Relaxed surfaces of Y3CuO (Cmcm)

Miller indices refer to the conventional cell with roughly a = 3.5 Å, b = 11.9 Å, c = 9.3 Å. A slab's termination, or an adsorbate's site, needn't be the most stable one. Unless it was free, the lattice is the bulk crystal's, which may come from another functional.

A (010) slab (4 Cu, 4 O and 12 Y atoms), relaxed in PBEsol:
20
Lattice="3.5602 0 0 0 9.2756 0 0 0 27.1814" pbc="T T F"
O 0 8.792 8.073
Y 0 6.759 8.636
Y 1.78 0.405 8.893
Y 1.78 3.8 9.361
Cu 0 2.134 10.622
Cu 1.78 6.928 10.708
Y 0 5.147 12.041
Y 0 8.763 12.012
Y 1.78 2.328 12.901
O 1.78 0 13.591
O 1.78 4.638 13.591
Y 1.78 6.948 14.28
Y 0 4.129 15.141
Y 0 0.512 15.169
Cu 1.78 2.347 16.473
Cu 0 7.142 16.559
Y 1.78 5.476 17.82
Y 1.78 8.87 18.288
Y 0 2.517 18.546
O 0 0.484 19.109

A (010) slab with O2 beyond the crystal's formula (8 Cu, 10 O and 24 Y atoms), relaxed in PBEsol:
42
Lattice="3.5602 0 0 0 18.5512 0 0 0 27.1814" pbc="T T F"
O 0 14.178 8.053
O 0 18.331 8.074
O 0 5.086 8.17
Y 0 7.123 8.626
Y 0 16.255 8.673
Y 1.78 0.689 8.851
Y 1.78 13.314 8.864
Y 1.78 4.191 9.012
Y 1.78 10.001 9.559
Cu 0 2.402 10.547
Cu 1.78 7.081 10.739
Cu 0 11.684 10.746
Cu 1.78 16.145 10.717
Y 0 18.075 11.856
Y 0 5.248 12.047
Y 0 14.331 11.978
Y 0 8.728 12.228
Y 1.78 2.365 12.735
Y 1.78 11.551 13.058
O 1.78 0.029 13.369
O 1.78 4.638 13.591
O 1.78 13.913 13.591
O 1.78 9.247 13.812
Y 1.78 16.276 14.123
Y 1.78 6.91 14.447
Y 0 0.547 14.953
Y 0 4.028 15.135
Y 0 13.496 15.203
Y 0 9.752 15.325
Cu 1.78 2.195 16.443
Cu 0 16.143 16.435
Cu 1.78 11.681 16.464
Cu 0 6.873 16.634
Y 1.78 17.826 17.622
Y 1.78 5.085 18.169
Y 1.78 8.587 18.33
Y 1.78 14.512 18.318
Y 0 11.572 18.508
Y 0 2.153 18.555
O 0 4.19 19.012
O 0 9.495 19.107
O 0 13.648 19.128

A (010) slab with Y2O4 beyond the crystal's formula (8 Cu, 12 O and 26 Y atoms), relaxed in PBEsol:
46
Lattice="3.5602 0 0 0 18.5512 0 0 0 28.7273" pbc="T T F"
Y 0 11.408 7.921
O 0 17.964 8.647
O 0 13.512 8.689
O 0 9.402 8.868
O 0 5.019 9.007
Y 0 15.859 9.095
Y 0 7.123 9.368
Y 1.78 0.327 9.46
Y 1.78 4.079 9.801
Y 1.78 13.144 10.067
Y 1.78 9.87 10.255
Cu 0 2.094 11.154
Cu 1.78 16.049 11.237
Cu 1.78 7.125 11.516
Cu 0 11.565 11.68
Y 0 17.945 12.507
Y 0 14.414 12.817
Y 0 5.314 12.853
Y 0 8.696 13.146
Y 1.78 2.366 13.351
Y 1.78 11.559 13.827
O 1.78 0.02 14.057
O 1.78 4.638 14.364
O 1.78 13.913 14.364
O 1.78 9.256 14.67
Y 1.78 16.268 14.9
Y 1.78 6.909 15.377
Y 0 0.58 15.581
Y 0 3.961 15.874
Y 0 13.413 15.91
Y 0 9.882 16.22
Cu 0 16.262 17.047
Cu 1.78 2.151 17.211
Cu 1.78 11.777 17.49
Cu 0 7.182 17.573
Y 1.78 17.957 18.473
Y 1.78 14.683 18.66
Y 1.78 5.196 18.926
Y 1.78 8.949 19.267
Y 0 2.152 19.359
Y 0 11.968 19.633
O 0 4.257 19.721
O 0 18.425 19.86
O 0 14.315 20.039
O 0 9.863 20.081
Y 0 16.419 20.806

A (010) slab with Cu2Y6 beyond the crystal's formula (8 Cu, 6 O and 24 Y atoms), relaxed in PBEsol:
38
Lattice="3.5602 0 0 0 18.5512 0 0 0 27.1814" pbc="T T F"
O 0 18.098 8.027
Y 0 6.77 8.61
Y 0 16.058 8.6
Y 1.78 0.472 8.804
Y 1.78 3.912 9.295
Y 1.78 9.64 9.284
Y 1.78 13.053 9.333
Cu 0 2.193 10.534
Cu 1.78 7.026 10.723
Cu 0 11.396 10.669
Cu 1.78 16.133 10.66
Y 0 18.042 11.89
Y 0 5.202 12.036
Y 0 14.366 12.016
Y 0 8.761 12.176
Y 1.78 2.351 12.8
Y 1.78 11.585 12.985
O 1.78 0.001 13.424
O 1.78 4.638 13.591
O 1.78 13.913 13.591
O 1.78 9.275 13.757
Y 1.78 16.242 14.196
Y 1.78 6.925 14.382
Y 0 0.514 15.005
Y 0 4.073 15.145
Y 0 13.46 15.165
Y 0 9.785 15.292
Cu 1.78 2.249 16.458
Cu 1.78 11.693 16.521
Cu 0 16.431 16.512
Cu 0 7.083 16.647
Y 1.78 14.774 17.848
Y 1.78 5.363 17.886
Y 1.78 18.186 17.898
Y 1.78 8.804 18.377
Y 0 2.506 18.572
Y 0 11.768 18.581
O 0 9.729 19.154

A (010) slab with Cu2Y6 beyond the crystal's formula (4 Cu, 2 O and 12 Y atoms), relaxed in PBEsol:
18
Lattice="3.5602 0 0 0 9.2756 0 0 0 25.6355" pbc="T T F"
Y 0 6.957 7.847
Y 1.78 0.594 8.45
Y 1.78 4.044 8.45
Cu 0 2.319 9.796
Cu 1.78 6.957 9.928
Y 0 5.139 11.259
Y 0 8.774 11.259
Y 1.78 2.319 12.112
O 1.78 0 12.818
O 1.78 4.638 12.818
Y 1.78 6.957 13.524
Y 0 0.501 14.376
Y 0 4.136 14.376
Cu 1.78 2.319 15.708
Cu 0 6.957 15.84
Y 1.78 5.231 17.185
Y 1.78 8.682 17.185
Y 0 2.319 17.789

A (010) slab with Y6 beyond the crystal's formula (4 Cu, 4 O and 18 Y atoms), relaxed in PBEsol:
26
Lattice="3.5602 0 0 0 9.2756 0 0 0 30.2559" pbc="T T F"
Y 0 8.679 7.577
Y 0 5.231 7.665
Y 1.78 2.414 8.322
O 1.78 4.726 9.131
Y 1.78 6.974 9.969
Y 0 4.107 10.676
Y 0 0.682 10.777
Cu 1.78 2.388 12.14
Cu 0 6.953 12.201
Y 1.78 5.185 13.578
Y 1.78 8.722 13.584
Y 0 2.317 14.388
O 0 0 15.128
O 0 4.638 15.128
Y 0 6.959 15.868
Y 1.78 0.554 16.672
Y 1.78 4.091 16.678
Cu 0 2.322 18.055
Cu 1.78 6.888 18.116
Y 0 8.593 19.479
Y 0 5.169 19.58
Y 1.78 2.302 20.287
O 1.78 4.549 21.125
Y 1.78 6.862 21.934
Y 0 4.045 22.591
Y 0 0.596 22.679

A (010) slab with Cu4Y10 beyond the crystal's formula (8 Cu, 4 O and 22 Y atoms), relaxed in PBEsol:
34
Lattice="3.5602 0 0 0 18.5512 0 0 0 25.6355" pbc="T T F"
Y 0 16.219 7.87
Y 1.78 0.767 8.242
Y 1.78 4.348 8.531
Y 1.78 13.141 8.48
Y 1.78 9.626 8.707
Cu 0 2.486 9.589
Cu 1.78 7.006 9.921
Cu 0 11.431 9.878
Cu 1.78 16.135 9.91
Y 0 18.072 11.053
Y 0 14.341 11.249
Y 0 5.294 11.321
Y 0 8.689 11.486
Y 1.78 2.38 11.858
Y 1.78 11.548 12.223
O 1.78 0.062 12.597
O 1.78 4.638 12.818
O 1.78 13.913 12.818
O 1.78 9.214 13.039
Y 1.78 16.279 13.412
Y 1.78 6.896 13.778
Y 0 0.586 14.149
Y 0 3.982 14.314
Y 0 13.486 14.386
Y 0 9.755 14.583
Cu 1.78 2.27 15.714
Cu 1.78 11.692 15.725
Cu 0 16.396 15.758
Cu 0 6.789 16.047
Y 1.78 18.2 16.928
Y 1.78 4.927 17.104
Y 1.78 14.686 17.156
Y 1.78 8.509 17.394
Y 0 11.608 17.765

A (010) slab with Y8O4 beyond the crystal's formula (8 Cu, 12 O and 32 Y atoms), relaxed in PBEsol:
52
Lattice="3.5602 0 0 0 18.5512 0 0 0 30.2559" pbc="T T F"
Y 0 18.071 7.74
Y 0 14.39 7.751
Y 1.78 2.468 8.515
Y 1.78 11.45 8.533
O 1.78 0.05 9.148
O 1.78 13.862 9.162
O 1.78 4.649 9.351
O 1.78 9.277 9.372
Y 1.78 6.968 9.643
Y 1.78 16.233 9.95
Y 0 0.655 10.731
Y 0 4.192 10.709
Y 0 9.741 10.738
Y 0 13.262 10.748
Cu 0 6.961 11.954
Cu 1.78 2.396 12.114
Cu 1.78 11.531 12.162
Cu 0 16.229 12.174
Y 1.78 5.268 13.607
Y 1.78 8.645 13.62
Y 1.78 14.475 13.589
Y 1.78 17.99 13.575
Y 0 2.339 14.306
Y 0 11.574 14.368
O 0 0.035 15.115
O 0 4.638 15.128
O 0 9.241 15.14
O 0 13.913 15.128
Y 0 16.252 15.888
Y 0 6.936 15.95
Y 1.78 0.631 16.636
Y 1.78 4.008 16.649
Y 1.78 9.837 16.681
Y 1.78 13.352 16.667
Cu 1.78 6.88 18.142
Cu 0 11.597 18.082
Cu 1.78 16.296 18.094
Cu 0 2.314 18.302
Y 0 5.083 19.547
Y 0 8.62 19.525
Y 0 14.565 19.508
Y 0 18.086 19.518
Y 1.78 11.593 20.306
Y 1.78 2.307 20.613
O 1.78 -0.001 20.883
O 1.78 4.627 20.905
O 1.78 9.226 21.108
O 1.78 13.965 21.094
Y 1.78 6.808 21.741
Y 1.78 16.377 21.723
Y 0 9.756 22.516
Y 0 13.437 22.505

A (010) slab with Y12O2 beyond the crystal's formula (4 Cu, 6 O and 24 Y atoms), relaxed in PBEsol:
34
Lattice="3.5602 0 0 0 18.5512 0 0 0 24.3152" pbc="T T F"
Y 0 8.66 7.581
Y 0 5.162 7.7
Y 0 14.555 7.681
Y 0 18.036 7.709
Y 1.78 11.73 8.318
Y 1.78 2.305 8.482
O 1.78 4.654 9.113
O 1.78 14.029 9.171
O 1.78 18.536 9.164
Y 1.78 16.283 9.943
Y 1.78 6.939 9.971
Y 0 4.077 10.74
Y 0 13.409 10.692
Y 0 0.573 10.767
Y 0 9.958 10.761
Cu 1.78 2.333 12.113
Cu 1.78 11.664 12.116
Cu 0 6.942 12.202
Cu 0 16.163 12.199
Y 1.78 8.703 13.548
Y 1.78 5.198 13.575
Y 1.78 14.417 13.623
Y 1.78 17.869 13.555
Y 0 2.336 14.345
Y 0 11.543 14.372
O 0 13.798 15.144
O 0 4.621 15.202
O 0 9.29 15.151
Y 0 6.97 15.833
Y 0 16.097 15.998
Y 1.78 4.113 16.615
Y 1.78 9.791 16.606
Y 1.78 13.272 16.634
Y 1.78 0.616 16.735

A (010) slab with Y12O2 beyond the crystal's formula (4 Cu, 6 O and 24 Y atoms), relaxed in PBEsol:
34
Lattice="7.1204 0 0 0 9.2756 0 0 0 24.3152" pbc="T T F"
Y 3.658 8.71 7.649
Y 3.566 5.212 7.69
Y 7.118 5.211 7.696
Y 7.028 8.711 7.654
Y 5.339 2.347 8.437
Y 1.785 2.419 8.357
O 5.343 4.698 9.15
O 1.78 4.699 9.153
O 5.349 9.244 9.151
Y 1.78 6.953 9.955
Y 5.342 6.979 9.955
Y 3.561 4.102 10.714
Y 7.12 4.099 10.72
Y 3.593 0.614 10.754
Y 7.089 0.63 10.774
Cu 1.794 2.332 12.111
Cu 5.328 2.376 12.111
Cu 3.572 6.9 12.205
Cu 7.106 6.944 12.204
Y 1.811 8.646 13.541
Y 1.781 5.177 13.595
Y 5.339 5.173 13.601
Y 5.308 8.662 13.562
Y 0 2.323 14.36
Y 3.558 2.297 14.36
O 3.552 0.031 15.164
O 0 4.577 15.162
O 3.558 4.577 15.165
Y 3.561 6.928 15.879
Y 7.115 6.857 15.959
Y 1.783 4.065 16.62
Y 5.335 4.063 16.625
Y 1.872 0.564 16.662
Y 5.243 0.565 16.666
